Relaxed structures from a DFT study of Mn at the Σ19 (116)[1-10] symmetric tilt grain boundary in bcc Mo

They can include metastable forms and reference structures, such as a clean host or a free molecule. Learned potentials proposed many of the starting structures, and made any amorphous part.

A periodic cell (MnMo107, net moment 1.7 μB), relaxed in r2SCAN with the first 14 atoms held:
108
Lattice="4.4559 6.867 0 -4.4559 6.867 0 0 0 28.1963" pbc="T T T"
Mo 1.114 2.808 0.49
Mo -1.114 4.983 0.503
Mo 1.114 9.675 0.49
Mo -1.114 11.85 0.503
Mo -3.342 7.111 1.03
Mo 1.114 7.111 1.03
Mo -1.114 2.448 1.872
Mo -1.114 9.315 1.872
Mo -1.114 6.894 26.593
Mo 3.342 6.894 26.593
Mo 1.114 4.845 27.133
Mo 1.114 11.712 27.133
Mo -1.114 2.544 27.307
Mo -1.114 9.411 27.307
Mo 1.114 4.705 2.209
Mo 1.114 11.572 2.209
Mo -1.114 6.814 2.651
Mo 3.341 6.814 2.651
Mo 1.114 2.094 3.33
Mo 1.114 8.961 3.33
Mo -1.114 4.307 3.749
Mo -1.114 11.174 3.748
Mo -3.343 6.464 4.242
Mo 1.114 6.464 4.242
Mo -1.114 1.757 4.821
Mo -1.114 8.624 4.822
Mo 1.115 3.943 5.299
Mo 1.114 10.81 5.299
Mo -1.114 6.116 5.785
Mo 3.342 6.115 5.787
Mo -3.342 8.274 6.335
Mo 1.114 8.274 6.335
Mo -1.114 3.583 6.838
Mo -1.114 10.451 6.837
Mo -3.342 5.757 7.337
Mo 1.113 5.757 7.337
Mo -1.114 7.915 7.883
Mo 3.342 7.913 7.885
Mo 1.114 3.226 8.376
Mo 1.114 10.093 8.376
Mo -1.114 5.399 8.87
Mo 3.342 5.397 8.885
Mo -3.342 7.568 9.408
Mo 1.115 7.568 9.408
Mo -1.114 2.869 9.926
Mo -1.114 9.734 9.925
Mo 1.114 5.067 10.378
Mo 1.113 11.934 10.379
Mo -1.114 7.216 10.969
Mo 3.342 7.211 10.981
Mo 1.121 2.493 11.459
Mo 1.108 9.36 11.459
Mo -1.114 4.739 11.866
Mo -1.114 11.593 11.922
Mo -3.34 6.881 12.535
Mo 1.112 6.881 12.535
Mo -1.114 2.053 13.031
Mo -1.114 8.94 13.043
Mo 1.153 4.38 13.275
Mo 1.075 11.248 13.275
Mo 1.133 1.911 14.609
Mo -1.113 4.036 14.587
Mo 1.096 8.778 14.609
Mn -1.114 10.855 14.623
Mo 3.341 6.549 14.986
Mo -1.115 6.619 15.085
Mo 1.125 4.391 15.952
Mo 1.102 11.257 15.952
Mo -1.114 2.131 16.269
Mo -1.114 9.017 16.271
Mo -3.348 6.903 16.685
Mo 1.119 6.903 16.686
Mo -1.114 11.621 17.338
Mo -1.115 4.77 17.397
Mo 1.113 2.546 17.812
Mo 1.114 9.413 17.812
Mo -1.115 7.262 18.297
Mo 3.341 7.255 18.284
Mo 1.114 5.109 18.876
Mo 1.114 11.976 18.877
Mo -1.114 2.922 19.352
Mo -1.114 9.792 19.356
Mo -3.343 7.619 19.834
Mo 1.115 7.619 19.834
Mo -1.114 5.467 20.391
Mo 3.342 5.463 20.375
Mo 1.115 3.295 20.894
Mo 1.113 10.162 20.894
Mo -1.114 7.988 21.383
Mo 3.341 7.986 21.382
Mo -3.342 5.836 21.938
Mo 1.114 5.836 21.938
Mo -1.114 3.66 22.427
Mo -1.114 10.529 22.428
Mo -3.342 8.355 22.922
Mo 1.114 8.355 22.923
Mo -1.113 6.191 23.46
Mo 3.342 6.19 23.457
Mo 1.114 4.031 23.982
Mo 1.115 10.898 23.983
Mo -1.114 1.828 24.417
Mo -1.114 8.696 24.416
Mo -3.342 6.556 25.035
Mo 1.115 6.556 25.035
Mo -1.113 4.421 25.513
Mo -1.113 11.289 25.513
Mo 1.114 2.179 25.92
Mo 1.114 9.046 25.921

A periodic cell (MnMo107, net moment 1.8 μB), relaxed in r2SCAN with the first 14 atoms held:
108
Lattice="4.4559 6.867 0 -4.4559 6.867 0 0 0 28.1963" pbc="T T T"
Mo 1.114 2.808 0.49
Mo -1.114 4.983 0.503
Mo 1.114 9.675 0.49
Mo -1.114 11.85 0.503
Mo -3.342 7.111 1.03
Mo 1.114 7.111 1.03
Mo -1.114 2.448 1.872
Mo -1.114 9.315 1.872
Mo -1.114 6.894 26.593
Mo 3.342 6.894 26.593
Mo 1.114 4.845 27.133
Mo 1.114 11.712 27.133
Mo -1.114 2.544 27.307
Mo -1.114 9.411 27.307
Mo 1.114 4.686 2.209
Mo 1.114 11.552 2.21
Mo -1.114 6.789 2.646
Mo 3.341 6.789 2.646
Mo 1.114 2.052 3.324
Mo 1.114 8.917 3.322
Mo -1.115 4.263 3.747
Mo -1.114 11.13 3.747
Mo -3.342 6.41 4.238
Mo 1.114 6.408 4.241
Mo -1.113 8.555 4.814
Mo 3.342 8.555 4.814
Mo 1.115 3.869 5.291
Mo 1.115 10.735 5.293
Mo -1.113 6.035 5.775
Mo 3.342 6.035 5.775
Mo -3.341 8.18 6.33
Mo 1.115 8.178 6.33
Mo -1.112 3.482 6.827
Mo -1.115 10.349 6.826
Mo 1.115 5.647 7.337
Mo -3.341 5.651 7.319
Mo -1.112 7.793 7.881
Mo 3.342 7.793 7.881
Mo 1.115 3.098 8.359
Mo 1.115 9.961 8.364
Mo -1.112 5.273 8.845
Mo 3.342 5.273 8.846
Mo -3.34 7.421 9.402
Mo 1.116 7.413 9.415
Mo -1.114 2.703 9.904
Mo -1.11 9.57 9.904
Mo 1.115 11.79 10.322
Mo 1.115 4.902 10.386
Mo -1.103 7.038 11.01
Mo 3.335 7.038 11.01
Mo 1.115 2.28 11.428
Mo 1.115 9.138 11.441
Mo -1.113 4.528 11.786
Mo -1.114 11.396 11.787
Mo -3.34 6.722 12.57
Mo 1.115 6.666 12.661
Mo -1.097 1.971 13.081
Mn 1.114 4.079 13.101
Mo -1.13 8.838 13.082
Mo 1.114 11.012 13.152
Mo -1.072 4.273 14.479
Mo -1.154 11.14 14.479
Mo 1.115 2 14.631
Mo 1.115 8.869 14.644
Mo -1.124 6.788 15.164
Mo 3.352 6.788 15.163
Mo 1.115 4.606 15.824
Mo 1.115 11.474 15.89
Mo -1.107 2.363 16.262
Mo -1.12 9.23 16.262
Mo -3.341 7.089 16.734
Mo 1.114 7.09 16.715
Mo -1.112 4.936 17.359
Mo -1.115 11.803 17.359
Mo 1.114 2.726 17.794
Mo 1.114 9.593 17.796
Mo -1.113 7.425 18.305
Mo 3.341 7.425 18.305
Mo 1.114 5.249 18.843
Mo -3.342 5.251 18.863
Mo -1.113 3.068 19.348
Mo -1.114 9.935 19.348
Mo -3.341 7.754 19.839
Mo 1.114 7.753 19.835
Mo -1.113 5.589 20.383
Mo 3.342 5.589 20.383
Mo 1.114 3.411 20.886
Mo 1.114 10.277 20.886
Mo -1.114 8.097 21.386
Mo 3.342 8.098 21.386
Mo -3.342 5.934 21.934
Mo 1.115 5.934 21.931
Mo -1.113 3.753 22.424
Mo -1.114 10.62 22.424
Mo -3.341 8.439 22.919
Mo 1.115 8.439 22.92
Mo -1.112 6.263 23.46
Mo 3.342 6.263 23.461
Mo 1.115 4.094 23.979
Mo 1.115 10.96 23.979
Mo -1.113 1.885 24.414
Mo -1.114 8.752 24.414
Mo -3.341 6.596 25.037
Mo 1.115 6.596 25.036
Mo -1.113 4.455 25.515
Mo -1.113 11.322 25.515
Mo 1.114 2.212 25.917
Mo 1.114 9.079 25.917

A periodic cell (MnMo107, net moment 2.5 μB), relaxed in r2SCAN with the first 14 atoms held:
108
Lattice="4.4559 6.867 0 -4.4559 6.867 0 0 0 28.1963" pbc="T T T"
Mo 1.114 2.808 0.49
Mo -1.114 4.983 0.503
Mo 1.114 9.675 0.49
Mo -1.114 11.85 0.503
Mo -3.342 7.111 1.03
Mo 1.114 7.111 1.03
Mo -1.114 2.448 1.872
Mo -1.114 9.315 1.872
Mo -1.114 6.894 26.593
Mo 3.342 6.894 26.593
Mo 1.114 4.845 27.133
Mo 1.114 11.712 27.133
Mo -1.114 2.544 27.307
Mo -1.114 9.411 27.307
Mo 1.115 4.704 2.205
Mo 1.114 11.571 2.205
Mo -1.114 6.811 2.646
Mo 3.342 6.811 2.646
Mo 1.114 2.09 3.325
Mo 1.114 8.957 3.325
Mo -1.114 4.304 3.743
Mo -1.114 11.17 3.743
Mo -3.342 6.459 4.236
Mo 1.113 6.459 4.236
Mo -1.113 1.752 4.815
Mo -1.114 8.619 4.815
Mo 1.114 3.937 5.292
Mo 1.115 10.804 5.29
Mo -1.113 6.11 5.776
Mo 3.342 6.11 5.776
Mo -3.342 8.266 6.325
Mo 1.114 8.267 6.324
Mo -1.114 3.575 6.827
Mo -1.114 10.442 6.827
Mo -3.342 5.748 7.322
Mo 1.114 5.748 7.327
Mo -1.114 7.903 7.873
Mo 3.342 7.903 7.873
Mo 1.114 3.215 8.366
Mo 1.114 10.08 8.363
Mo -1.113 5.387 8.859
Mo 3.342 5.387 8.86
Mo -3.341 7.556 9.393
Mo 1.115 7.554 9.392
Mo -1.111 2.854 9.913
Mo -1.116 9.72 9.913
Mo 1.114 11.922 10.346
Mo 1.114 5.053 10.37
Mo -1.115 7.2 10.962
Mo 3.345 7.2 10.962
Mo 1.115 9.338 11.44
Mo 1.115 2.475 11.456
Mo -1.103 4.713 11.861
Mo -1.124 11.58 11.861
Mo -3.342 6.865 12.507
Mo 1.115 6.873 12.522
Mo -1.113 2.055 13.04
Mo -1.115 8.921 13.04
Mo 1.115 11.223 13.22
Mo 1.114 4.379 13.298
Mo 1.115 1.888 14.615
Mo -1.117 4.051 14.607
Mo 1.115 8.755 14.6
Mo -1.11 10.918 14.606
Mo -1.096 6.614 15.112
Mo 3.323 6.613 15.112
Mn 1.114 4.387 15.986
Mo 1.114 11.275 15.973
Mo -1.092 2.162 16.297
Mo -1.135 9.029 16.297
Mo -3.342 6.918 16.735
Mo 1.113 6.929 16.709
Mo -1.123 4.777 17.403
Mo -1.105 11.643 17.403
Mo 1.113 2.547 17.842
Mo 1.114 9.42 17.824
Mo -1.106 7.266 18.307
Mo 3.333 7.266 18.307
Mo 1.114 5.103 18.841
Mo 1.114 11.987 18.904
Mo -1.115 2.93 19.364
Mo -1.112 9.796 19.364
Mo -3.342 7.631 19.849
Mo 1.114 7.623 19.851
Mo -1.115 5.475 20.399
Mo 3.343 5.476 20.4
Mo 1.114 3.307 20.908
Mo 1.114 10.166 20.9
Mo -1.115 7.994 21.393
Mo 3.343 7.994 21.393
Mo -3.342 5.841 21.95
Mo 1.114 5.84 21.933
Mo -1.112 3.667 22.436
Mo -1.116 10.534 22.436
Mo -3.342 8.36 22.927
Mo 1.114 8.361 22.931
Mo -1.112 6.195 23.467
Mo 3.341 6.195 23.467
Mo 1.115 4.035 23.99
Mo 1.114 10.901 23.986
Mo -1.114 1.831 24.42
Mo -1.113 8.698 24.42
Mo -3.341 6.559 25.04
Mo 1.115 6.556 25.036
Mo -1.114 4.423 25.517
Mo -1.112 11.29 25.517
Mo 1.114 2.183 25.922
Mo 1.114 9.046 25.925

A periodic cell (MnMo108, net moment 1.4 μB), relaxed in r2SCAN with the first 14 atoms held:
109
Lattice="4.4559 6.867 0 -4.4559 6.867 0 0 0 28.1963" pbc="T T T"
Mo 1.114 2.808 0.49
Mo -1.114 4.983 0.503
Mo 1.114 9.675 0.49
Mo -1.114 11.85 0.503
Mo -3.342 7.111 1.03
Mo 1.114 7.111 1.03
Mo -1.114 2.448 1.872
Mo -1.114 9.315 1.872
Mo -1.114 6.894 26.593
Mo 3.342 6.894 26.593
Mo 1.114 4.845 27.133
Mo 1.114 11.712 27.133
Mo -1.114 2.544 27.307
Mo -1.114 9.411 27.307
Mo 1.114 4.697 2.189
Mo 1.114 11.564 2.188
Mo -1.114 6.799 2.622
Mo 3.341 6.799 2.623
Mo 1.114 2.068 3.301
Mo 1.114 8.936 3.301
Mo -1.114 4.286 3.72
Mo -1.114 11.153 3.72
Mo -3.342 6.435 4.207
Mo 1.114 6.435 4.206
Mo -1.113 1.72 4.782
Mo -1.113 8.587 4.782
Mo 1.115 3.904 5.252
Mo 1.115 10.772 5.253
Mo -1.113 6.074 5.733
Mo 3.342 6.074 5.733
Mo -3.341 8.222 6.282
Mo 1.115 8.226 6.275
Mo -1.113 3.527 6.781
Mo -1.113 10.393 6.781
Mo -3.341 5.697 7.275
Mo 1.115 5.699 7.269
Mo -1.113 7.849 7.816
Mo 3.344 7.849 7.816
Mo 1.115 3.152 8.303
Mo 1.115 10.026 8.307
Mo -1.115 5.33 8.789
Mo 3.345 5.33 8.789
Mo -3.34 7.487 9.329
Mo 1.116 7.503 9.299
Mo -1.116 2.784 9.849
Mo -1.107 9.651 9.849
Mo 1.116 4.959 10.259
Mo 1.116 11.848 10.301
Mo -1.121 7.125 10.88
Mo 3.355 7.125 10.88
Mo 1.116 2.343 11.36
Mo 1.116 9.295 11.378
Mo -1.118 4.612 11.765
Mo -1.106 11.479 11.765
Mo 1.118 6.823 12.26
Mo -3.339 6.798 12.476
Mo -1.128 1.997 13.037
Mo -1.097 8.863 13.038
Mo 1.115 4.145 13.1
Mo 1.115 11.155 13.207
Mn 1.113 6.183 14.476
Mo 1.115 1.899 14.591
Mo -1.08 4.137 14.573
Mo -1.147 11.004 14.572
Mo 1.115 8.808 14.658
Mo -1.201 6.679 15.211
Mo 3.429 6.681 15.209
Mo 1.114 11.327 15.988
Mo 1.114 4.362 16.051
Mo -1.117 2.216 16.323
Mo -1.111 9.082 16.323
Mo -3.343 6.963 16.835
Mo 1.114 6.99 16.93
Mo -1.115 4.807 17.453
Mo -1.113 11.674 17.453
Mo 1.114 2.585 17.894
Mo 1.114 9.479 17.881
Mo -1.12 7.311 18.372
Mo 3.347 7.31 18.371
Mo 1.114 12.012 18.946
Mo 1.114 5.144 18.954
Mo -1.116 2.96 19.419
Mo -1.11 9.828 19.418
Mo -3.341 7.658 19.918
Mo 1.114 7.663 19.933
Mo -1.115 5.498 20.447
Mo 3.344 5.498 20.447
Mo 1.114 10.194 20.949
Mo 1.114 3.327 20.953
Mo -1.114 8.017 21.435
Mo 3.343 8.017 21.434
Mo -3.342 5.864 21.991
Mo 1.115 5.866 21.992
Mo -1.113 3.688 22.473
Mo -1.114 10.555 22.473
Mo -3.341 8.381 22.968
Mo 1.115 8.383 22.973
Mo -1.112 6.212 23.497
Mo 3.342 6.212 23.497
Mo 1.115 4.051 24.018
Mo 1.115 10.918 24.015
Mo -1.113 1.843 24.443
Mo -1.113 8.71 24.443
Mo -3.341 6.567 25.066
Mo 1.115 6.567 25.065
Mo -1.112 4.432 25.535
Mo -1.113 11.298 25.535
Mo 1.115 2.189 25.941
Mo 1.115 9.055 25.943

A periodic cell (MnMo108, net moment 1.1 μB), relaxed in r2SCAN with the first 14 atoms held:
109
Lattice="4.4559 6.867 0 -4.4559 6.867 0 0 0 28.1963" pbc="T T T"
Mo 1.114 2.808 0.49
Mo -1.114 4.983 0.503
Mo 1.114 9.675 0.49
Mo -1.114 11.85 0.503
Mo -3.342 7.111 1.03
Mo 1.114 7.111 1.03
Mo -1.114 2.448 1.872
Mo -1.114 9.315 1.872
Mo -1.114 6.894 26.593
Mo 3.342 6.894 26.593
Mo 1.114 4.845 27.133
Mo 1.114 11.712 27.133
Mo -1.114 2.544 27.307
Mo -1.114 9.411 27.307
Mo 1.114 4.695 2.189
Mo 1.114 11.562 2.189
Mo -1.114 6.798 2.616
Mo 3.342 6.797 2.618
Mo 1.114 2.064 3.303
Mo 1.114 8.931 3.303
Mo -1.114 4.284 3.717
Mo -1.114 11.15 3.714
Mo -3.343 6.431 4.206
Mo 1.115 6.431 4.206
Mo -1.113 1.719 4.773
Mo -1.113 8.582 4.777
Mo 1.115 3.899 5.251
Mo 1.115 10.766 5.252
Mo -1.113 6.067 5.727
Mo 3.342 6.07 5.725
Mo -3.34 8.215 6.285
Mo 1.113 8.215 6.286
Mo -1.114 3.522 6.775
Mo -1.113 10.39 6.77
Mo -3.339 5.691 7.271
Mo 1.112 5.69 7.271
Mo -1.113 7.842 7.805
Mo 3.343 7.847 7.789
Mo 1.113 3.143 8.303
Mo 1.117 10.01 8.303
Mo -1.113 5.32 8.785
Mo 3.343 5.321 8.772
Mo -3.335 7.479 9.335
Mo 1.111 7.479 9.335
Mo -1.112 2.781 9.841
Mo -1.112 9.623 9.824
Mo 1.113 4.97 10.278
Mo 1.117 11.838 10.279
Mo 3.343 7.137 10.783
Mo -1.112 7.116 10.875
Mo 1.111 2.373 11.39
Mo 1.121 9.24 11.39
Mo -1.112 11.384 11.69
Mo -1.112 4.617 11.773
Mo -3.289 6.798 12.454
Mo 1.066 6.798 12.455
Mo -1.113 2.017 13.005
Mo -1.113 8.855 13.072
Mo 1.133 4.256 13.176
Mo 1.097 11.123 13.176
Mn 3.347 6.315 13.283
Mo 1.107 1.91 14.629
Mo -1.113 4.139 14.565
Mo 1.123 8.778 14.63
Mo -1.114 10.962 14.606
Mo -1.115 6.671 15.199
Mo 3.339 6.663 15.501
Mo 1.114 4.45 15.992
Mo 1.114 11.317 15.991
Mo -1.114 9.068 16.326
Mo -1.114 2.265 16.361
Mo -3.317 6.971 16.837
Mo 1.086 6.971 16.837
Mo -1.115 4.813 17.442
Mo -1.115 11.657 17.485
Mo 1.113 2.613 17.876
Mo 1.113 9.48 17.876
Mo -1.115 7.321 18.378
Mo 3.341 7.335 18.434
Mo -3.338 5.156 18.948
Mo 1.11 5.156 18.948
Mo -1.114 2.976 19.423
Mo -1.114 9.839 19.419
Mo -3.34 7.666 19.913
Mo 1.111 7.667 19.913
Mo -1.115 5.506 20.448
Mo 3.341 5.508 20.46
Mo 1.114 3.332 20.949
Mo 1.113 10.2 20.949
Mo -1.114 8.025 21.443
Mo 3.342 8.03 21.456
Mo -3.342 5.872 21.99
Mo 1.115 5.872 21.99
Mo -1.113 3.696 22.476
Mo -1.114 10.561 22.476
Mo -3.341 8.386 22.967
Mo 1.113 8.387 22.967
Mo -1.113 6.218 23.498
Mo 3.343 6.218 23.501
Mo 1.114 4.055 24.015
Mo 1.114 10.922 24.015
Mo -1.114 1.848 24.447
Mo -1.114 8.714 24.447
Mo -3.341 6.57 25.064
Mo 1.115 6.57 25.064
Mo -1.113 4.436 25.537
Mo -1.113 11.301 25.537
Mo 1.114 2.191 25.941
Mo 1.114 9.058 25.941

A periodic cell (MnMo107, net moment 2.8 μB), relaxed in r2SCAN with the first 14 atoms held:
108
Lattice="4.4559 6.867 0 -4.4559 6.867 0 0 0 28.1963" pbc="T T T"
Mo 1.114 2.808 0.49
Mo -1.114 4.983 0.503
Mo 1.114 9.675 0.49
Mo -1.114 11.85 0.503
Mo -3.342 7.111 1.03
Mo 1.114 7.111 1.03
Mo -1.114 2.448 1.872
Mo -1.114 9.315 1.872
Mo -1.114 6.894 26.593
Mo 3.342 6.894 26.593
Mo 1.114 4.845 27.133
Mo 1.114 11.712 27.133
Mo -1.114 2.544 27.307
Mo -1.114 9.411 27.307
Mo 1.113 4.697 2.204
Mo 1.115 11.563 2.204
Mo -1.114 6.802 2.642
Mo 3.341 6.799 2.645
Mo 1.113 2.072 3.321
Mo 1.115 8.94 3.321
Mo -1.114 4.286 3.743
Mo -1.114 11.153 3.738
Mo -3.344 6.437 4.23
Mo 1.115 6.437 4.229
Mo -1.113 1.724 4.809
Mo -1.113 8.589 4.813
Mo 1.117 3.908 5.285
Mo 1.112 10.775 5.284
Mo -1.114 6.075 5.766
Mo 3.342 6.075 5.781
Mo -3.34 8.23 6.319
Mo 1.113 8.229 6.32
Mo -1.114 3.532 6.822
Mo -1.114 10.407 6.814
Mo -3.34 5.708 7.311
Mo 1.113 5.708 7.311
Mo -1.113 7.86 7.868
Mo 3.343 7.851 7.861
Mo 1.112 3.16 8.353
Mo 1.117 10.027 8.353
Mo -1.113 5.341 8.83
Mo 3.343 5.32 8.887
Mo -3.348 7.49 9.384
Mo 1.123 7.49 9.384
Mo -1.113 2.783 9.897
Mo -1.113 9.639 9.882
Mo 1.106 4.995 10.331
Mo 1.124 11.862 10.331
Mo -1.113 7.129 10.951
Mo 3.343 7.151 10.959
Mo 1.138 2.396 11.419
Mo 1.093 9.263 11.419
Mo -1.114 4.632 11.806
Mn -1.114 11.504 11.817
Mo -3.365 6.787 12.498
Mo 1.138 6.786 12.498
Mo -1.114 8.862 13.043
Mo -1.114 1.995 13.055
Mo 1.091 4.255 13.181
Mo 1.137 11.121 13.181
Mo -1.113 11.022 14.501
Mo 1.114 1.929 14.607
Mo -1.114 4.119 14.578
Mo 1.115 8.796 14.606
Mo 3.341 6.685 15.144
Mo -1.114 6.673 15.157
Mo 1.125 4.474 15.936
Mo 1.104 11.341 15.936
Mo -1.113 2.223 16.293
Mo -1.114 9.098 16.27
Mo -3.339 6.979 16.734
Mo 1.112 6.979 16.734
Mo -1.114 4.832 17.407
Mo -1.114 11.699 17.384
Mo 1.118 2.62 17.82
Mo 1.11 9.487 17.82
Mo -1.114 7.33 18.319
Mo 3.341 7.327 18.321
Mo -3.342 5.166 18.89
Mo 1.114 5.166 18.89
Mo -1.113 2.98 19.368
Mo -1.114 9.849 19.364
Mo -3.341 7.674 19.854
Mo 1.114 7.674 19.854
Mo -1.114 5.517 20.403
Mo 3.342 5.516 20.398
Mo 1.115 3.342 20.904
Mo 1.114 10.209 20.904
Mo -1.114 8.033 21.399
Mo 3.342 8.034 21.4
Mo -3.342 5.878 21.949
Mo 1.115 5.878 21.949
Mo -1.114 3.701 22.439
Mo -1.114 10.567 22.437
Mo -3.341 8.391 22.932
Mo 1.114 8.391 22.932
Mo -1.113 6.221 23.469
Mo 3.343 6.221 23.468
Mo 1.115 4.058 23.989
Mo 1.115 10.925 23.989
Mo -1.113 1.852 24.423
Mo -1.113 8.719 24.423
Mo -3.341 6.573 25.043
Mo 1.115 6.573 25.043
Mo -1.113 4.436 25.52
Mo -1.113 11.304 25.52
Mo 1.115 2.193 25.924
Mo 1.114 9.06 25.924

A periodic cell (MnMo107, net moment 3.7 μB), relaxed in r2SCAN with the first 14 atoms held:
108
Lattice="4.4559 6.867 0 -4.4559 6.867 0 0 0 28.1963" pbc="T T T"
Mo 1.114 2.808 0.49
Mo -1.114 4.983 0.503
Mo 1.114 9.675 0.49
Mo -1.114 11.85 0.503
Mo -3.342 7.111 1.03
Mo 1.114 7.111 1.03
Mo -1.114 2.448 1.872
Mo -1.114 9.315 1.872
Mo -1.114 6.894 26.593
Mo 3.342 6.894 26.593
Mo 1.114 4.845 27.133
Mo 1.114 11.712 27.133
Mo -1.114 2.544 27.307
Mo -1.114 9.411 27.307
Mo 1.115 4.702 2.202
Mo 1.115 11.569 2.202
Mo -1.114 6.809 2.64
Mo 3.342 6.808 2.64
Mo 1.114 2.085 3.32
Mo 1.114 8.951 3.32
Mo -1.114 4.3 3.736
Mo -1.114 11.166 3.737
Mo -3.342 6.453 4.229
Mo 1.114 6.454 4.229
Mo -1.113 1.745 4.808
Mo -1.113 8.611 4.806
Mo 1.115 3.93 5.283
Mo 1.114 10.796 5.282
Mo -1.114 6.101 5.767
Mo 3.342 6.101 5.766
Mo -3.341 8.256 6.315
Mo 1.114 8.256 6.315
Mo -1.114 3.565 6.813
Mo -1.114 10.43 6.816
Mo -3.343 5.737 7.313
Mo 1.115 5.737 7.313
Mo -1.114 7.89 7.856
Mo 3.342 7.891 7.859
Mo 1.113 3.2 8.351
Mo 1.115 10.067 8.351
Mo -1.114 5.375 8.847
Mo 3.342 5.372 8.844
Mo -3.343 7.54 9.377
Mo 1.117 7.539 9.377
Mo -1.113 2.841 9.884
Mo -1.113 9.7 9.901
Mo 1.12 5.037 10.338
Mo 1.11 11.905 10.338
Mo -1.113 7.176 10.943
Mo 3.343 7.188 10.952
Mo 1.121 2.451 11.424
Mo 1.109 9.319 11.424
Mo -1.113 4.689 11.84
Mo -1.114 11.564 11.846
Mo -3.327 6.849 12.499
Mo 1.101 6.85 12.5
Mo -1.113 2.074 12.983
Mo -1.114 8.882 13.034
Mo 1.127 4.327 13.227
Mo 1.102 11.192 13.227
Mo 1.075 1.859 14.619
Mo -1.113 4.054 14.591
Mo 1.156 8.727 14.621
Mo -1.113 10.816 14.606
Mn 3.343 6.636 14.725
Mo -1.113 6.608 15.104
Mo 1.117 4.426 15.978
Mo 1.112 11.295 15.977
Mo -1.114 2.156 16.297
Mo -1.113 9.014 16.299
Mo -3.321 6.929 16.767
Mo 1.094 6.929 16.766
Mo -1.113 4.762 17.412
Mo -1.114 11.662 17.393
Mo 1.114 2.563 17.839
Mo 1.115 9.43 17.839
Mo -1.114 7.268 18.321
Mo 3.342 7.283 18.32
Mo 1.117 5.122 18.908
Mo 1.112 11.988 18.908
Mo -1.113 2.938 19.38
Mo -1.113 9.804 19.368
Mo -3.344 7.634 19.876
Mo 1.117 7.634 19.876
Mo -1.113 5.475 20.402
Mo 3.342 5.47 20.407
Mo 1.113 3.304 20.915
Mo 1.116 10.171 20.916
Mo -1.114 7.992 21.4
Mo 3.342 7.993 21.399
Mo -3.343 5.843 21.958
Mo 1.116 5.843 21.958
Mo -1.113 3.667 22.444
Mo -1.113 10.533 22.442
Mo -3.34 8.363 22.943
Mo 1.114 8.363 22.944
Mo -1.113 6.197 23.472
Mo 3.343 6.197 23.472
Mo 1.115 4.036 23.995
Mo 1.114 10.903 23.995
Mo -1.113 1.831 24.424
Mo -1.113 8.699 24.425
Mo -3.341 6.558 25.047
Mo 1.115 6.558 25.047
Mo -1.113 4.423 25.521
Mo -1.113 11.29 25.52
Mo 1.114 2.182 25.93
Mo 1.114 9.048 25.93

A slab (MnMo108, net moment 3.9 μB), relaxed in r2SCAN with the first 14 atoms held:
109
Lattice="4.4559 6.867 0 -4.4559 6.867 0 0 0 39.98" pbc="T T F"
Mo -1.113 6.954 18.646
Mo 3.343 6.954 18.646
Mo 1.115 4.88 19.193
Mo 1.115 11.747 19.193
Mo -1.113 2.616 19.312
Mo -1.113 9.483 19.312
Mo 1.115 2.745 20.704
Mo -1.113 4.949 20.741
Mo 1.115 9.612 20.704
Mo -1.113 11.816 20.741
Mo -3.341 7.062 21.288
Mo 1.115 7.062 21.288
Mo -1.113 2.389 22.086
Mo -1.113 9.256 22.086
Mo -1.112 4.168 6.501
Mo -1.112 11.035 6.501
Mo 1.116 1.924 7
Mo 1.116 8.791 7
Mo -1.112 6.514 7.424
Mo 3.344 6.514 7.424
Mo 1.116 4.424 7.796
Mo 1.116 11.291 7.796
Mo -1.112 2.306 8.276
Mo -1.112 9.173 8.276
Mo -3.34 6.994 8.816
Mo 1.116 6.993 8.816
Mo -1.112 4.834 9.397
Mo -1.112 11.701 9.397
Mo 1.116 2.667 9.897
Mo 1.116 9.533 9.897
Mo -1.112 7.354 10.406
Mo 3.344 7.354 10.406
Mo -3.34 5.182 10.885
Mo 1.116 5.182 10.885
Mo -1.112 3.004 11.396
Mo -1.112 9.871 11.396
Mo -3.34 7.703 11.908
Mo 1.116 7.703 11.908
Mo -1.112 5.542 12.44
Mo 3.344 5.543 12.44
Mo 1.115 3.382 12.954
Mo 1.116 10.248 12.954
Mo -1.112 8.07 13.437
Mo 3.343 8.07 13.437
Mo -3.34 5.912 13.975
Mo 1.115 5.912 13.975
Mo -1.112 3.739 14.47
Mo -1.112 10.606 14.47
Mo -3.34 8.427 14.959
Mo 1.115 8.427 14.96
Mo -1.113 6.262 15.511
Mo 3.343 6.262 15.511
Mo 1.115 4.109 16.023
Mo 1.115 10.976 16.023
Mo -1.113 1.897 16.448
Mo -1.113 8.764 16.448
Mo -3.341 6.625 17.088
Mo 1.115 6.625 17.088
Mo -1.113 4.499 17.547
Mo -1.113 11.366 17.547
Mo 1.115 2.257 17.934
Mo 1.115 9.124 17.934
Mo 1.115 4.636 22.433
Mo 1.115 11.503 22.433
Mo -1.113 6.746 22.876
Mo 3.343 6.747 22.877
Mo 1.115 2.019 23.544
Mo 1.115 8.886 23.544
Mo -1.113 4.235 23.963
Mo -1.113 11.103 23.961
Mo -3.341 6.385 24.46
Mo 1.115 6.386 24.46
Mo -1.113 8.545 25.03
Mo 3.343 8.545 25.033
Mo 1.115 3.864 25.515
Mo 1.115 10.731 25.515
Mo -1.113 6.035 26.001
Mo 3.343 6.036 26.004
Mo -3.342 8.193 26.546
Mo 1.116 8.193 26.546
Mo -1.113 3.507 27.035
Mo -1.113 10.372 27.028
Mo -3.343 5.665 27.538
Mo 1.117 5.665 27.538
Mo -1.113 7.825 28.07
Mo 3.343 7.828 28.082
Mo 1.116 3.13 28.586
Mo 1.114 9.997 28.586
Mo -1.113 5.301 29.096
Mo 3.343 5.302 29.1
Mo -3.343 7.48 29.586
Mo 1.117 7.48 29.586
Mo -1.113 2.794 30.103
Mo -1.113 9.654 30.079
Mo 1.111 4.953 30.58
Mo 1.119 11.82 30.58
Mo -1.113 7.118 31.143
Mo 3.343 7.121 31.168
Mo 1.115 2.42 31.702
Mo 1.115 9.287 31.702
Mo -1.113 4.583 32.194
Mo -1.113 11.392 32.167
Mo -3.341 6.683 32.608
Mo 1.115 6.683 32.608
Mo -1.113 2.043 33.027
Mo -1.113 8.796 32.98
Mo 1.123 4.348 33.488
Mo 1.107 11.215 33.488
Mn 3.343 6.355 34.139
